Relaxed structures from a DFT study of an adatom of Si on free-standing monolayer 2H-MoTe2

They can include metastable forms and reference structures, such as a clean host or a free molecule. Learned potentials proposed many of the starting structures, and made any amorphous part.

A slab (Mo36SiTe72, charge -2, net moment 4 μB), relaxed in HSE06:
109
Lattice="21.0747 0 0 -10.5374 18.2512 0 0 0 20" pbc="T T F"
Te 10.551 2.026 7.52
Te 14.075 2.016 7.544
Te 1.748 5.124 7.526
Te 5.247 5.075 7.546
Te 8.777 5.066 7.533
Te 12.309 5.066 7.534
Te -3.515 8.121 7.541
Te 3.504 8.124 7.54
Te 7.014 8.107 7.529
Te 10.537 8.109 7.524
Te 14.05 8.121 7.537
Te 5.25 11.147 7.527
Te -5.281 11.176 7.526
Te -1.763 11.164 7.539
Te 1.749 11.158 7.53
Te -3.497 14.195 7.538
Te 0.011 14.189 7.522
Te 3.509 14.183 7.543
Te 10.446 14.162 7.536
Te -5.178 17.219 7.483
Te -1.724 17.228 7.541
Te 1.772 17.226 7.536
Te 3.475 2.038 7.62
Te 7.016 2.025 7.558
Te 17.621 1.975 7.641
Te -1.736 5.085 7.556
Te 15.838 5.052 7.556
Te -0.005 8.123 7.553
Te 8.76 11.135 7.554
Te 12.269 11.185 7.577
Te 7.01 14.181 7.613
Te 5.263 17.213 7.559
Te -7.057 14.277 7.653
Te 8.785 17.195 7.668
Te 0.038 1.947 7.783
Te -8.779 17.263 7.822
Mo 10.566 0.005 9.313
Mo 8.806 3.036 9.313
Mo 12.302 3.031 9.315
Mo 15.8 3.028 9.349
Mo 5.285 3.079 9.346
Mo -3.495 6.109 9.34
Mo 3.495 6.122 9.34
Mo 7.016 6.093 9.316
Mo 10.542 6.086 9.31
Mo 14.065 6.087 9.317
Mo -5.27 9.15 9.319
Mo -1.764 9.146 9.325
Mo 5.262 9.134 9.319
Mo 8.776 9.098 9.321
Mo 12.278 9.119 9.321
Mo 1.753 9.151 9.326
Mo 6.986 12.109 9.343
Mo -7.005 12.154 9.34
Mo -3.521 12.167 9.325
Mo 0.004 12.177 9.319
Mo 3.5 12.155 9.326
Mo -1.72 15.185 9.323
Mo 1.752 15.191 9.324
Mo -3.47 18.224 9.334
Mo 3.507 18.238 9.336
Mo 3.834 0.006 9.388
Mo -1.763 3.156 9.401
Mo 1.797 3.25 9.41
Mo 0.014 6.123 9.363
Mo 10.472 12.167 9.368
Mo 12.074 15.038 9.419
Mo 8.773 15.138 9.432
Mo 5.216 15.193 9.364
Mo -5.151 15.276 9.36
Mo 6.96 18.142 9.412
Mo 10.357 18.137 9.594
Te 7.05 2.033 11.101
Te 10.549 2.028 11.104
Te 14.04 2.024 11.119
Te 17.557 2.016 11.132
Te 5.273 5.096 11.119
Te 8.784 5.067 11.09
Te 12.301 5.068 11.091
Te 15.813 5.074 11.111
Te -3.523 8.14 11.112
Te 3.512 8.144 11.114
Te 7.015 8.101 11.105
Te 10.537 8.096 11.108
Te 14.05 8.117 11.097
Te -0.006 8.16 11.122
Te 5.233 11.126 11.129
Te 8.742 11.094 11.131
Te 12.289 11.147 11.106
Te -5.266 11.158 11.126
Te -1.759 11.167 11.106
Te 1.743 11.161 11.116
Te 6.946 14.109 11.143
Te -6.998 14.204 11.092
Te -3.464 14.178 11.133
Te 0.01 14.186 11.12
Te 3.473 14.165 11.131
Te -8.57 17.164 11.066
Te -1.702 17.228 11.103
Te 1.747 17.226 11.109
Te 3.551 2.072 11.15
Te 0.049 2.186 11.227
Te -1.761 5.161 11.184
Te 1.773 5.205 11.218
Te -5.101 17.21 11.24
Te 5.169 17.198 11.181
Te 10.445 14.084 11.29
Te 8.542 17.06 11.351
Si -10.425 18.157 12.517

A slab (Mo36SiTe72, charge -2), relaxed in HSE06:
109
Lattice="21.0747 0 0 -10.5374 18.2512 0 0 0 20" pbc="T T F"
Te 3.571 2.048 7.524
Te 17.51 2.067 7.5
Te 0.001 8.154 7.541
Te 10.559 14.143 7.524
Te 3.478 14.181 7.534
Te 7.029 2.037 7.611
Te 10.545 2.021 7.587
Te 14.056 2.041 7.605
Te 5.275 5.07 7.598
Te 8.788 5.075 7.569
Te 12.293 5.076 7.573
Te 15.803 5.068 7.609
Te -3.498 8.113 7.586
Te 3.502 8.115 7.578
Te 7.018 8.121 7.592
Te 10.541 8.111 7.571
Te 14.063 8.117 7.586
Te -5.26 11.16 7.582
Te -1.758 11.159 7.589
Te 1.76 11.158 7.594
Te 5.267 11.172 7.579
Te 8.788 11.156 7.597
Te 12.29 11.153 7.614
Te -3.496 14.19 7.571
Te -0.001 14.203 7.591
Te -1.753 17.234 7.579
Te 1.771 17.233 7.586
Te -1.74 5.043 7.69
Te 1.741 5.038 7.689
Te -7.02 14.203 7.653
Te 7.054 14.241 7.696
Te -5.275 17.236 7.658
Te 5.315 17.248 7.699
Te -0.007 2.028 7.814
Te -8.777 17.238 7.827
Te 8.79 17.255 7.812
Mo 7.075 0.007 9.387
Mo 14.007 0.029 9.389
Mo 5.264 3.05 9.408
Mo 15.819 3.038 9.414
Mo 8.801 3.062 9.367
Mo 12.288 3.062 9.369
Mo 3.558 6.122 9.384
Mo 7.044 6.082 9.366
Mo 10.536 6.088 9.36
Mo 14.033 6.089 9.37
Mo 17.525 6.119 9.39
Mo 0 6.25 9.408
Mo -5.247 9.139 9.369
Mo -1.735 9.135 9.375
Mo 1.743 9.126 9.373
Mo 5.244 9.146 9.364
Mo 8.796 9.119 9.367
Mo 12.291 9.104 9.368
Mo -7.002 12.13 9.389
Mo 7.022 12.118 9.384
Mo -3.506 12.177 9.376
Mo -0.003 12.174 9.369
Mo 3.51 12.19 9.372
Mo 10.528 12.176 9.409
Mo 5.118 15.13 9.407
Mo -5.186 15.16 9.411
Mo -1.76 15.208 9.375
Mo 1.766 15.194 9.374
Mo 0.004 18.231 9.367
Mo 3.618 0.212 9.457
Mo 17.525 0.286 9.468
Mo 1.986 2.951 9.459
Mo 19.055 2.962 9.466
Mo 12.178 15.013 9.458
Mo 8.995 15.072 9.461
Mo -0.004 0.011 9.628
Te 10.543 2.023 11.145
Te 1.778 5.118 11.144
Te 7.018 8.121 11.136
Te 14.061 8.117 11.148
Te 1.757 11.16 11.147
Te 7.002 14.168 11.138
Te 5.227 17.234 11.144
Te 7.067 2.043 11.16
Te 14.015 2.045 11.173
Te -0.002 2.275 11.205
Te -1.771 5.126 11.153
Te 5.298 5.102 11.17
Te 8.794 5.08 11.157
Te 12.283 5.081 11.156
Te 15.779 5.1 11.17
Te -3.506 8.135 11.167
Te 3.512 8.136 11.166
Te 10.539 8.103 11.156
Te 0.003 8.191 11.229
Te -5.246 11.142 11.17
Te 8.771 11.12 11.172
Te 12.304 11.117 11.159
Te -1.752 11.162 11.156
Te 5.254 11.153 11.165
Te -6.972 14.135 11.183
Te -3.464 14.172 11.203
Te -0.001 14.197 11.153
Te 3.447 14.161 11.235
Te -8.575 17.122 11.19
Te 8.577 17.127 11.203
Te -5.192 17.229 11.176
Te -1.731 17.232 11.17
Te 1.747 17.229 11.165
Te 3.638 2.085 11.374
Te 17.442 2.107 11.412
Te 10.56 14.066 11.376
Si 0.01 0.006 12.5

A slab (Mo36SiTe72, charge +1, net moment 1 μB), relaxed in HSE06:
109
Lattice="21.0747 0 0 -10.5374 18.2512 0 0 0 20" pbc="T T F"
Te 7.005 2.024 7.422
Te 10.522 2.024 7.403
Te 14.039 2.025 7.422
Te 5.251 5.061 7.425
Te 8.766 5.066 7.406
Te 12.278 5.066 7.405
Te 15.793 5.061 7.426
Te -3.527 8.1 7.421
Te -0.015 8.085 7.436
Te 3.497 8.1 7.42
Te 7.012 8.107 7.414
Te 10.522 8.106 7.409
Te 14.032 8.107 7.414
Te -5.289 11.147 7.418
Te -1.774 11.144 7.419
Te 1.743 11.144 7.418
Te 5.258 11.146 7.417
Te 8.775 11.153 7.438
Te 12.27 11.153 7.439
Te -3.547 14.196 7.434
Te -0.015 14.188 7.413
Te 3.516 14.196 7.433
Te -5.293 17.24 7.44
Te -1.772 17.23 7.408
Te 1.741 17.23 7.407
Te 5.263 17.241 7.439
Te 3.49 2.024 7.456
Te 17.554 2.025 7.455
Te -1.772 5.041 7.458
Te 1.741 5.042 7.457
Te -7.065 14.195 7.464
Te 7.034 14.195 7.462
Te 10.523 14.193 7.46
Te -0.015 1.971 7.57
Te -8.833 17.25 7.583
Te 8.803 17.25 7.584
Mo 5.259 3.042 9.226
Mo 8.771 3.04 9.196
Mo 12.272 3.04 9.196
Mo 15.785 3.042 9.226
Mo -0.015 6.064 9.24
Mo 3.504 6.082 9.221
Mo 7.014 6.079 9.201
Mo 10.522 6.079 9.195
Mo 14.029 6.078 9.201
Mo 17.54 6.082 9.221
Mo -1.775 9.117 9.21
Mo 1.744 9.117 9.21
Mo 5.255 9.118 9.205
Mo 8.771 9.112 9.207
Mo 12.273 9.112 9.207
Mo 15.79 9.118 9.205
Mo 7.004 12.145 9.223
Mo 14.04 12.144 9.224
Mo -3.533 12.156 9.209
Mo -0.015 12.162 9.203
Mo 3.502 12.156 9.208
Mo 10.522 12.166 9.246
Mo -5.296 15.214 9.237
Mo -1.769 15.207 9.203
Mo 1.739 15.207 9.202
Mo 5.266 15.214 9.236
Mo -3.513 18.244 9.21
Mo -0.015 18.247 9.194
Mo 3.482 18.244 9.209
Mo 3.55 0.031 9.266
Mo 17.494 0.033 9.266
Mo 1.766 3.046 9.281
Mo 19.276 3.043 9.282
Mo 8.799 15.15 9.29
Mo 12.244 15.152 9.292
Mo 21.06 0 9.44
Te 7.036 2.027 10.995
Te 10.522 2.024 10.984
Te 14.008 2.027 10.995
Te -1.795 5.105 11.039
Te 1.764 5.105 11.04
Te 5.272 5.079 11.004
Te 8.772 5.064 10.986
Te 12.271 5.064 10.986
Te 15.771 5.079 11.004
Te -3.534 8.115 11.002
Te -0.015 8.115 11.005
Te 3.503 8.115 11.001
Te 7.012 8.101 10.992
Te 10.522 8.093 10.995
Te 14.032 8.101 10.992
Te -5.273 11.131 11.005
Te -1.769 11.148 10.994
Te 1.738 11.148 10.994
Te 5.242 11.131 11.004
Te 8.759 11.12 11.01
Te 12.285 11.12 11.011
Te -7.011 14.14 11.034
Te 6.98 14.139 11.033
Te -3.516 14.185 10.998
Te -0.015 14.188 10.991
Te 3.486 14.185 10.997
Te -5.219 17.234 11.032
Te -1.754 17.232 10.992
Te 1.723 17.232 10.992
Te 5.188 17.234 11.031
Te 3.548 2.055 11.062
Te 17.495 2.055 11.063
Te -0.015 2.166 11.129
Te 10.522 14.136 11.101
Te -8.642 17.153 11.091
Te 8.611 17.153 11.087
Si 10.517 18.026 12.597

A slab (Mo36SiTe72, net moment 2 μB), relaxed in HSE06:
109
Lattice="21.0747 0 0 -10.5374 18.2512 0 0 0 20" pbc="T T F"
Te 7.015 2.012 7.53
Te 10.542 2.027 7.508
Te 14.061 2.033 7.543
Te 1.75 5.129 7.492
Te 5.25 5.069 7.529
Te 8.773 5.065 7.513
Te 12.294 5.071 7.514
Te -3.516 8.105 7.53
Te -0.009 8.108 7.546
Te 3.512 8.128 7.52
Te 7.027 8.116 7.508
Te 10.538 8.111 7.514
Te 14.047 8.11 7.529
Te -5.277 11.154 7.53
Te -1.758 11.152 7.523
Te 1.758 11.161 7.515
Te 5.268 11.159 7.51
Te 8.791 11.16 7.543
Te -3.52 14.189 7.546
Te 0.007 14.193 7.515
Te 3.53 14.206 7.536
Te -5.22 17.202 7.492
Te -1.742 17.229 7.52
Te 1.761 17.234 7.51
Te 3.479 2.008 7.621
Te 17.578 2.016 7.593
Te -1.751 5.031 7.6
Te 15.814 5.054 7.558
Te 12.284 11.169 7.558
Te -7.056 14.22 7.6
Te 7.046 14.198 7.582
Te 10.535 14.215 7.593
Te 5.282 17.254 7.582
Te 8.777 17.235 7.68
Te 0.031 1.954 7.785
Te -8.83 17.301 7.785
Mo 10.553 -0.001 9.299
Mo 14.015 0.002 9.325
Mo 8.788 3.03 9.297
Mo 12.287 3.049 9.307
Mo 5.297 3.058 9.327
Mo -3.52 6.102 9.341
Mo 3.493 6.118 9.32
Mo 7.018 6.095 9.297
Mo 10.535 6.082 9.298
Mo 14.038 6.08 9.316
Mo -1.769 9.135 9.318
Mo 1.759 9.146 9.31
Mo 5.275 9.14 9.299
Mo 8.784 9.116 9.307
Mo 12.285 9.117 9.316
Mo 15.804 9.125 9.317
Mo 7.009 12.136 9.325
Mo -7.013 12.152 9.341
Mo -3.511 12.152 9.318
Mo 0.005 12.17 9.306
Mo 3.515 12.166 9.308
Mo -1.737 15.201 9.31
Mo 1.756 15.212 9.308
Mo -3.493 18.217 9.32
Mo 17.524 0.025 9.42
Mo 15.804 3.029 9.361
Mo 19.245 3.036 9.429
Mo 1.809 3.264 9.385
Mo 0.021 6.095 9.354
Mo 10.525 12.173 9.361
Mo 12.252 15.149 9.429
Mo -5.248 15.222 9.354
Mo 5.268 15.209 9.35
Mo 8.784 15.164 9.42
Mo -6.805 18.186 9.385
Mo 10.372 18.156 9.614
Te 7.047 2.022 11.095
Te 10.533 2.027 11.089
Te 14.01 2.032 11.115
Te 3.559 2.055 11.116
Te -1.775 5.127 11.148
Te 5.275 5.092 11.095
Te 8.773 5.065 11.077
Te 12.277 5.071 11.096
Te 15.786 5.086 11.118
Te -3.52 8.132 11.117
Te -0.002 8.148 11.107
Te 3.524 8.146 11.095
Te 7.022 8.108 11.089
Te 10.53 8.096 11.096
Te 14.043 8.108 11.1
Te -5.255 11.137 11.117
Te 5.25 11.136 11.107
Te 8.765 11.117 11.115
Te 12.297 11.128 11.118
Te -1.747 11.159 11.103
Te 1.756 11.164 11.099
Te 6.974 14.112 11.142
Te -6.985 14.151 11.148
Te -3.482 14.175 11.107
Te 0.009 14.19 11.099
Te 3.493 14.184 11.107
Te -1.72 17.23 11.095
Te 1.731 17.23 11.107
Te 5.171 17.235 11.142
Te 17.501 2.047 11.221
Te 0.058 2.214 11.182
Te 1.786 5.208 11.212
Te 10.523 14.133 11.221
Te -8.591 17.195 11.182
Te -5.133 17.194 11.213
Te 8.496 17.073 11.321
Si 10.51 18.236 12.508

A slab (Mo36SiTe72, charge -1, net moment 1 μB), relaxed in HSE06:
109
Lattice="21.0747 0 0 -10.5374 18.2512 0 0 0 20" pbc="T T F"
Te 17.498 2.068 7.477
Te 0.002 8.146 7.527
Te 3.483 14.178 7.524
Te 3.568 1.984 7.562
Te 7.04 2.021 7.591
Te 10.549 2.019 7.562
Te 14.051 2.038 7.585
Te 5.273 5.045 7.584
Te 8.788 5.066 7.552
Te 12.291 5.073 7.554
Te 15.799 5.066 7.587
Te -3.498 8.111 7.57
Te 3.507 8.103 7.564
Te 7.027 8.113 7.578
Te 10.546 8.11 7.552
Te 14.064 8.109 7.561
Te 12.308 11.147 7.592
Te -5.258 11.152 7.558
Te -1.758 11.157 7.566
Te 1.76 11.152 7.579
Te 5.275 11.166 7.565
Te 8.805 11.165 7.583
Te -7.024 14.198 7.611
Te -3.52 14.201 7.584
Te -0.003 14.198 7.567
Te 10.606 14.171 7.56
Te -5.269 17.238 7.612
Te -1.749 17.231 7.558
Te 1.767 17.227 7.57
Te -1.745 5.042 7.672
Te 1.742 5.022 7.672
Te 7.062 14.237 7.675
Te 5.305 17.245 7.677
Te -0.024 2.029 7.799
Te -8.83 17.266 7.773
Te 8.773 17.259 7.798
Mo 8.807 3.047 9.35
Mo 7.043 6.064 9.35
Mo 10.536 6.086 9.342
Mo -5.256 9.137 9.35
Mo 5.252 9.137 9.348
Mo 8.809 9.123 9.35
Mo 12.304 9.102 9.35
Mo -0.002 18.236 9.35
Mo 3.589 0.048 9.443
Mo 14.002 0.026 9.372
Mo 17.505 0.293 9.449
Mo 1.972 2.937 9.447
Mo 5.282 3.015 9.392
Mo 15.811 3.038 9.394
Mo 19.036 2.961 9.449
Mo 12.285 3.058 9.351
Mo 3.557 6.102 9.369
Mo 14.031 6.088 9.351
Mo 17.52 6.116 9.371
Mo 0.001 6.235 9.392
Mo -1.735 9.137 9.357
Mo 1.746 9.118 9.356
Mo -6.99 12.147 9.371
Mo 7.033 12.122 9.369
Mo -3.515 12.163 9.356
Mo -0.009 12.174 9.351
Mo 3.514 12.183 9.356
Mo 10.567 12.173 9.392
Mo 5.133 15.131 9.392
Mo 8.989 15.079 9.448
Mo 12.292 15.118 9.443
Mo -5.263 15.207 9.391
Mo -1.753 15.216 9.356
Mo 1.76 15.187 9.357
Mo -3.475 18.235 9.37
Mo -0.003 0.003 9.615
Te 7.08 2.026 11.146
Te 10.548 2.021 11.135
Te -1.779 5.125 11.136
Te 1.78 5.105 11.132
Te 8.796 5.071 11.139
Te 12.282 5.078 11.138
Te -3.507 8.133 11.146
Te 3.517 8.124 11.148
Te 7.028 8.112 11.116
Te 10.546 8.101 11.139
Te 14.062 8.109 11.136
Te 5.261 11.147 11.147
Te 12.324 11.11 11.145
Te -1.754 11.162 11.141
Te 1.756 11.155 11.128
Te -0.005 14.192 11.14
Te 7.009 14.162 11.129
Te 1.743 17.224 11.146
Te 5.216 17.232 11.132
Te 14.01 2.043 11.156
Te -0.028 2.272 11.182
Te 5.297 5.077 11.152
Te 15.774 5.099 11.153
Te 0.003 8.185 11.209
Te -5.244 11.135 11.156
Te 8.79 11.128 11.153
Te -6.969 14.134 11.188
Te -3.489 14.183 11.15
Te 3.45 14.157 11.212
Te -8.615 17.142 11.248
Te 8.559 17.141 11.183
Te -5.187 17.223 11.187
Te -1.726 17.227 11.156
Te 3.641 2.016 11.304
Te 10.615 14.091 11.306
Te 17.428 2.109 11.397
Si 21.005 0.044 12.523

A slab (Mo36SiTe72, charge -1, net moment 3 μB), relaxed in HSE06:
109
Lattice="21.0747 0 0 -10.5374 18.2512 0 0 0 20" pbc="T T F"
Te -0.015 2.033 7.033
Te 7.02 2.026 7.046
Te 10.539 2.026 7.049
Te 17.549 2.103 6.989
Te 1.753 5.071 7.044
Te 5.265 5.066 7.046
Te 12.294 5.074 7.045
Te 15.802 5.101 7.04
Te -3.506 8.122 7.045
Te 0 8.115 7.045
Te 7.025 8.114 7.05
Te 10.542 8.109 7.045
Te 14.059 8.117 7.05
Te 12.319 11.134 7.04
Te -5.257 11.154 7.045
Te 10.596 14.146 6.99
Te -3.509 14.193 7.045
Te 3.485 14.179 7.031
Te -8.785 17.222 7.033
Te -5.269 17.233 7.044
Te 3.496 2.018 7.067
Te 14.061 2.04 7.065
Te -1.755 5.077 7.07
Te 8.778 5.068 7.053
Te 3.51 8.109 7.055
Te 1.752 11.149 7.051
Te -1.755 11.154 7.053
Te 5.266 11.153 7.052
Te 8.798 11.156 7.066
Te -7.018 14.193 7.071
Te -0.005 14.194 7.051
Te 7.016 14.188 7.066
Te -1.76 17.236 7.054
Te 1.755 17.235 7.051
Te 5.259 17.233 7.066
Te 8.731 17.208 7.152
Mo 0.057 0.034 8.825
Mo 7.014 0.001 8.836
Mo 10.535 -0.002 8.836
Mo 14.033 0.002 8.838
Mo 17.468 0.186 8.84
Mo 5.27 3.042 8.834
Mo 8.777 3.035 8.834
Mo 19.301 3.027 8.839
Mo 1.723 3.053 8.834
Mo 12.288 3.055 8.834
Mo 15.829 3.095 8.835
Mo -3.525 6.107 8.837
Mo 0.016 6.098 8.838
Mo 3.509 6.073 8.836
Mo 7.017 6.083 8.834
Mo 10.541 6.085 8.833
Mo 14.048 6.093 8.834
Mo -5.255 9.133 8.837
Mo -1.754 9.125 8.838
Mo 1.748 9.123 8.837
Mo 5.266 9.124 8.836
Mo 8.79 9.114 8.835
Mo 12.301 9.119 8.835
Mo -7.011 12.145 8.838
Mo -3.512 12.17 8.838
Mo -0.002 12.166 8.838
Mo 3.5 12.166 8.839
Mo 7.019 12.151 8.839
Mo 10.595 12.161 8.836
Mo 8.895 15.033 8.841
Mo -5.248 15.215 8.838
Mo -1.762 15.203 8.837
Mo 1.749 15.2 8.838
Mo 5.2 15.169 8.841
Mo 12.272 15.201 8.84
Mo -7.032 18.217 8.834
Te 8.732 17.209 10.47
Te -0.013 2.022 10.638
Te 3.497 2.019 10.603
Te 7.02 2.027 10.623
Te 10.539 2.028 10.62
Te 14.059 2.044 10.607
Te -1.755 5.077 10.607
Te 1.754 5.069 10.629
Te 5.266 5.065 10.623
Te 8.779 5.068 10.615
Te 12.293 5.075 10.623
Te 15.799 5.102 10.631
Te -3.507 8.121 10.63
Te 0 8.115 10.63
Te 3.511 8.107 10.618
Te 7.026 8.112 10.62
Te 10.541 8.108 10.623
Te 14.058 8.116 10.62
Te 1.752 11.148 10.625
Te 12.318 11.131 10.632
Te -5.257 11.153 10.63
Te -1.755 11.154 10.623
Te 5.265 11.151 10.625
Te 8.799 11.153 10.608
Te -7.018 14.193 10.607
Te -3.509 14.194 10.63
Te -0.006 14.194 10.625
Te 3.483 14.179 10.648
Te 7.014 14.185 10.618
Te -8.793 17.229 10.637
Te -5.271 17.236 10.629
Te -1.761 17.238 10.618
Te 1.753 17.236 10.624
Te 5.255 17.234 10.617
Te 17.543 2.109 10.69
Te 10.598 14.138 10.69
Si 8.945 17.341 13.011

A slab (Mo36SiTe72, net moment 2 μB), relaxed in HSE06:
109
Lattice="21.0747 0 0 -10.5374 18.2512 0 0 0 20" pbc="T T F"
Te 3.556 1.994 7.531
Te 7.036 2.022 7.541
Te 10.54 2.022 7.519
Te 14.042 2.039 7.542
Te 17.507 2.062 7.493
Te 5.273 5.045 7.545
Te 8.785 5.067 7.514
Te 12.287 5.074 7.514
Te 15.792 5.072 7.542
Te -3.508 8.115 7.529
Te 0.002 8.115 7.521
Te 3.512 8.101 7.527
Te 7.027 8.111 7.53
Te 10.542 8.111 7.513
Te 14.056 8.113 7.519
Te 1.763 11.15 7.537
Te 12.305 11.147 7.54
Te -5.264 11.157 7.521
Te -1.756 11.155 7.529
Te 5.278 11.16 7.528
Te 8.805 11.162 7.545
Te -3.524 14.203 7.542
Te 0 14.196 7.529
Te 3.511 14.193 7.521
Te 10.589 14.176 7.531
Te -1.757 17.233 7.522
Te 1.757 17.232 7.529
Te 1.751 5.036 7.603
Te -1.762 5.065 7.593
Te -7.039 14.205 7.574
Te 7.052 14.217 7.602
Te -5.284 17.246 7.575
Te 5.272 17.246 7.595
Te -0.018 2.034 7.746
Te -8.841 17.273 7.701
Te 8.768 17.251 7.746
Mo 14.008 0.02 9.331
Mo 5.288 3.012 9.35
Mo 8.797 3.045 9.31
Mo 12.278 3.055 9.311
Mo 3.544 6.093 9.33
Mo 7.04 6.072 9.31
Mo 10.535 6.085 9.303
Mo 14.031 6.092 9.311
Mo 17.525 6.11 9.331
Mo -5.266 9.136 9.31
Mo -1.746 9.131 9.319
Mo 1.754 9.116 9.32
Mo 5.262 9.13 9.311
Mo 8.799 9.12 9.31
Mo 12.299 9.111 9.31
Mo -7.009 12.148 9.329
Mo 7.033 12.136 9.33
Mo -3.515 12.166 9.317
Mo -0.003 12.17 9.314
Mo 3.519 12.175 9.32
Mo 10.573 12.167 9.349
Mo -5.271 15.211 9.349
Mo -1.756 15.213 9.317
Mo 1.758 15.199 9.32
Mo -3.487 18.247 9.33
Mo -0.007 18.244 9.311
Mo 3.545 0.042 9.399
Mo 17.473 0.194 9.399
Mo 1.951 2.982 9.401
Mo 19.107 3.027 9.399
Mo 15.789 3.052 9.351
Mo -0.008 6.149 9.355
Mo 8.93 15.071 9.401
Mo 5.208 15.183 9.355
Mo 12.274 15.16 9.399
Mo 21.07 0.003 9.558
Te 7.074 2.027 11.115
Te 10.539 2.025 11.098
Te 14.004 2.045 11.116
Te -0.023 2.262 11.146
Te -1.797 5.139 11.127
Te 1.789 5.112 11.118
Te 5.298 5.074 11.111
Te 8.792 5.071 11.099
Te 12.279 5.079 11.099
Te 15.768 5.102 11.116
Te -3.518 8.135 11.108
Te 3.523 8.121 11.11
Te 7.03 8.11 11.087
Te 10.542 8.102 11.098
Te 14.054 8.112 11.098
Te 0.002 8.152 11.142
Te -5.252 11.14 11.113
Te 5.266 11.141 11.109
Te 8.792 11.127 11.111
Te 12.32 11.112 11.115
Te -1.754 11.159 11.103
Te 1.758 11.153 11.097
Te -6.987 14.143 11.14
Te 7.005 14.147 11.118
Te -3.496 14.187 11.113
Te -0.003 14.191 11.103
Te 3.479 14.174 11.142
Te 8.568 17.141 11.146
Te -5.205 17.231 11.14
Te -1.736 17.23 11.113
Te 1.734 17.231 11.108
Te 5.191 17.239 11.126
Te 3.627 2.024 11.247
Te 10.598 14.099 11.246
Te -8.632 17.151 11.225
Te 17.443 2.099 11.288
Si 20.986 0.052 12.507

A slab (Mo36SiTe72, charge -2, net moment 2 μB), relaxed in HSE06:
109
Lattice="21.0747 0 0 -10.5374 18.2512 0 0 0 20" pbc="T T F"
Te 10.551 2.029 7.529
Te -1.747 5.119 7.549
Te 1.736 5.124 7.532
Te 8.776 5.068 7.536
Te 12.312 5.071 7.547
Te 3.503 8.125 7.542
Te 7.016 8.108 7.538
Te 10.539 8.111 7.537
Te 5.253 11.145 7.534
Te -5.281 11.185 7.547
Te 1.752 11.162 7.539
Te -3.493 14.198 7.548
Te 0.015 14.191 7.531
Te 3.515 14.186 7.549
Te -5.192 17.224 7.502
Te -1.72 17.225 7.539
Te 1.777 17.23 7.546
Te 3.463 2.028 7.626
Te 7.013 2.018 7.565
Te 14.079 2.024 7.551
Te 5.239 5.071 7.555
Te 15.842 5.056 7.583
Te -3.519 8.136 7.558
Te -0.007 8.129 7.572
Te 14.05 8.127 7.556
Te 8.771 11.141 7.571
Te -1.762 11.17 7.55
Te 12.273 11.186 7.592
Te 7.016 14.18 7.626
Te 10.463 14.169 7.558
Te 5.27 17.22 7.573
Te 17.627 1.975 7.674
Te -7.066 14.28 7.679
Te 8.784 17.181 7.679
Te -0.001 1.932 7.833
Te -8.785 17.267 7.826
Mo 10.562 0.003 9.319
Mo 14.047 -0.001 9.345
Mo 8.802 3.041 9.317
Mo 12.305 3.033 9.325
Mo 5.27 3.067 9.348
Mo 3.482 6.127 9.345
Mo 7.016 6.089 9.321
Mo 10.538 6.085 9.32
Mo 14.063 6.094 9.335
Mo 5.26 9.131 9.325
Mo 8.778 9.099 9.332
Mo 12.276 9.122 9.339
Mo -5.272 9.159 9.338
Mo -1.766 9.158 9.342
Mo 1.762 9.155 9.335
Mo -3.514 12.175 9.341
Mo 0.007 12.179 9.33
Mo 3.506 12.159 9.333
Mo -1.712 15.193 9.332
Mo 1.759 15.192 9.33
Mo -3.46 18.21 9.339
Mo 15.794 3.024 9.37
Mo -1.798 3.234 9.424
Mo 1.804 3.252 9.412
Mo -3.487 6.129 9.361
Mo 0.001 6.119 9.377
Mo 6.986 12.105 9.353
Mo -7.011 12.152 9.36
Mo 10.487 12.174 9.388
Mo 8.781 15.132 9.447
Mo 5.215 15.201 9.372
Mo -5.146 15.266 9.375
Mo 6.975 18.122 9.437
Mo -6.733 18.248 9.397
Mo 12.072 15.073 9.452
Mo 10.37 18.063 9.623
Te 7.046 2.027 11.099
Te 10.544 2.03 11.107
Te 14.034 2.027 11.138
Te 17.559 2.014 11.148
Te 5.266 5.091 11.117
Te 8.778 5.066 11.099
Te 12.297 5.069 11.102
Te 15.815 5.08 11.125
Te 3.513 8.142 11.124
Te 7.013 8.098 11.111
Te 10.533 8.093 11.121
Te 14.048 8.121 11.116
Te -3.525 8.159 11.133
Te -0.001 8.167 11.129
Te 5.234 11.122 11.137
Te 8.745 11.096 11.141
Te 12.291 11.145 11.131
Te -5.262 11.168 11.144
Te -1.753 11.176 11.123
Te 1.749 11.165 11.124
Te -6.998 14.205 11.111
Te 0.017 14.19 11.128
Te 3.476 14.167 11.14
Te -1.699 17.229 11.117
Te 1.746 17.229 11.112
Te 3.545 2.067 11.152
Te 0.024 2.179 11.191
Te -1.766 5.202 11.23
Te 1.769 5.2 11.226
Te 6.944 14.101 11.15
Te -3.454 14.186 11.15
Te -8.542 17.166 11.169
Te -5.11 17.223 11.242
Te 5.16 17.201 11.192
Te 10.449 14.09 11.315
Te 8.502 17.037 11.374
Si -10.493 18.198 12.498
